Relaxed structures: P-4m2 InGaP2(112) [zincblende (110)] on Pnma LaGaO3(100)

1 cell of InGaP2(112) on 1 of LaGaO3(100), with [1-10] along [001]; the film is strained by −2.2% and −3.1% in the plane and +1.8% along its normal. The learned potential PET-MAD placed the film on the substrate, for up to three pairs of terminations. DFT then relaxed up to 6 Å on each side of the interface, with the rest of the substrate held and the rest of the film rigid, and the same atoms of each slab alone.

The strained slab of P-4m2 InGaP2(112) [zincblende (110)] alone (11 Ga, 11 In and 22 P atoms), relaxed in r2SCAN+rVV10:
44
Lattice="5.5103 0 0 0 7.7711 0 0 0 34.56" pbc="T T F"
P 1.677 5.753 6.729
P 1.431 2.086 6.922
In 2.792 0.08 7.426
Ga 2.739 3.88 7.518
P 4.491 3.844 9.043
In 0.435 5.873 8.966
Ga 0.398 1.977 9.063
P 4.494 0.121 9.237
P 1.73 1.929 11.048
Ga 3.125 0.049 11.181
In 3.157 3.97 11.18
P 1.684 5.975 11.201
P 4.49 0.001 13.104
In 0.417 2.026 13.197
Ga 0.392 5.914 13.195
P 4.491 4.053 13.287
P 1.735 5.855 15.146
In 3.172 0.109 15.239
Ga 3.147 3.996 15.237
P 1.736 2.136 15.33
P 4.49 3.937 17.189
Ga 0.392 2.079 17.279
In 0.417 5.963 17.281
P 4.491 0.218 17.372
P 1.735 2.02 19.231
Ga 3.147 0.161 19.322
In 3.172 4.045 19.324
P 1.736 6.072 19.414
P 4.49 0.102 21.273
In 0.417 2.128 21.366
Ga 0.392 6.015 21.364
P 4.491 4.155 21.457
P 1.687 5.958 23.346
In 3.161 0.19 23.379
Ga 3.117 4.107 23.372
P 1.727 2.224 23.51
P 4.498 4.035 25.309
P 4.476 0.311 25.523
Ga 0.384 2.171 25.488
In 0.427 6.06 25.574
Ga 2.731 0.279 27.058
In 2.8 4.079 27.112
P 1.435 2.086 27.629
P 1.672 6.163 27.819

The interface (25 Ga, 11 In, 14 La, 42 O and 22 P atoms), relaxed in r2SCAN+rVV10:
114
Lattice="5.5103 0 0 0 7.7711 0 0 0 56" pbc="T T F"
O 1.026 3.901 7.607
O 4.745 7.749 7.561
O 2.537 1.768 8.514
Ga 3.117 7.728 8.543
La 0.128 1.846 8.589
Ga 2.582 3.889 8.627
La 0.034 5.755 8.643
O 2.949 5.832 8.553
O 4.255 3.638 9.572
O 1.3 7.517 9.943
O 4.018 0.18 10.165
O 1.591 4.049 10.255
La 2.779 1.924 11.249
O 0.307 1.94 11.34
O 5.134 5.769 11.287
Ga 0.008 3.883 11.369
La 2.716 5.895 11.402
Ga 5.49 7.729 11.358
O 3.98 3.593 12.541
O 4.046 0.281 12.689
O 1.233 4.173 12.869
O 1.233 7.484 12.869
La 5.482 1.943 13.973
O 3.137 5.828 14.045
Ga 2.755 0 14.095
O 2.374 1.943 14.145
Ga 2.755 3.886 14.095
La 0.028 5.828 14.217
O 4.277 0.287 15.321
O 4.277 3.599 15.321
O 1.522 4.173 15.614
O 1.522 7.484 15.614
La 2.784 1.943 16.719
Ga 0 0 16.84
Ga 0 3.886 16.84
O 5.129 5.828 16.791
O 0.382 1.943 16.89
La 2.727 5.828 16.962
O 3.988 0.287 18.067
O 3.988 3.599 18.067
O 1.233 4.173 18.36
O 1.233 7.484 18.36
La 5.482 1.943 19.464
O 3.137 5.828 19.536
Ga 2.755 0 19.586
O 2.374 1.943 19.636
Ga 2.755 3.886 19.586
La 0.028 5.828 19.708
O 4.327 3.638 20.741
O 4.218 0.266 20.886
O 1.554 4.155 21.144
O 1.478 7.512 21.073
La 2.771 1.896 22.216
O 0.372 1.957 22.338
Ga 5.508 3.907 22.302
O 5.174 5.854 22.282
Ga 0.025 0.019 22.358
La 2.74 5.862 22.406
O 3.93 3.598 23.371
O 4.138 0.288 23.743
O 1.314 7.504 23.858
O 1.087 4.203 23.995
O 3.149 5.753 24.737
O 2.348 2.011 24.891
La 5.467 2.083 24.918
Ga 2.811 3.894 24.908
Ga 2.753 0.072 25.149
La 5.412 5.976 25.172
O 4.191 3.629 26.195
O 0.329 0.514 26.657
P 1.503 5.141 27.531
Ga 2.843 7.09 27.647
In 2.824 3.044 27.79
P 1.264 0.981 27.906
In 0.144 4.983 29.632
P 4.183 7.005 29.601
Ga 5.508 1.121 29.866
P 4.137 2.992 29.903
P 1.423 1.163 31.725
In 2.851 6.888 31.747
Ga 2.766 3.073 31.82
P 1.344 4.913 31.861
P 4.133 3.106 33.739
In 0.06 1.081 33.832
Ga 0.036 4.964 33.83
P 4.135 6.825 33.922
P 1.378 5.023 35.781
In 2.815 2.998 35.874
Ga 2.791 6.882 35.872
P 1.379 0.971 35.965
P 4.133 6.941 37.824
Ga 0.036 1.028 37.914
In 0.06 4.915 37.916
P 4.135 2.888 38.007
P 1.378 1.087 39.866
Ga 2.791 2.945 39.956
P 1.379 4.806 40.049
In 2.815 6.833 39.959
P 4.133 3.004 41.908
In 0.06 0.979 42.001
Ga 0.036 4.863 41.999
P 4.135 6.723 42.091
In 2.804 2.916 44.014
P 1.33 4.92 43.981
Ga 2.76 6.771 44.007
P 1.37 0.882 44.145
P 4.141 6.842 45.944
Ga 0.027 0.935 46.123
P 4.119 2.796 46.158
In 0.07 4.818 46.209
Ga 2.375 2.827 47.693
In 2.443 6.799 47.747
P 1.078 1.02 48.264
P 1.315 4.715 48.454
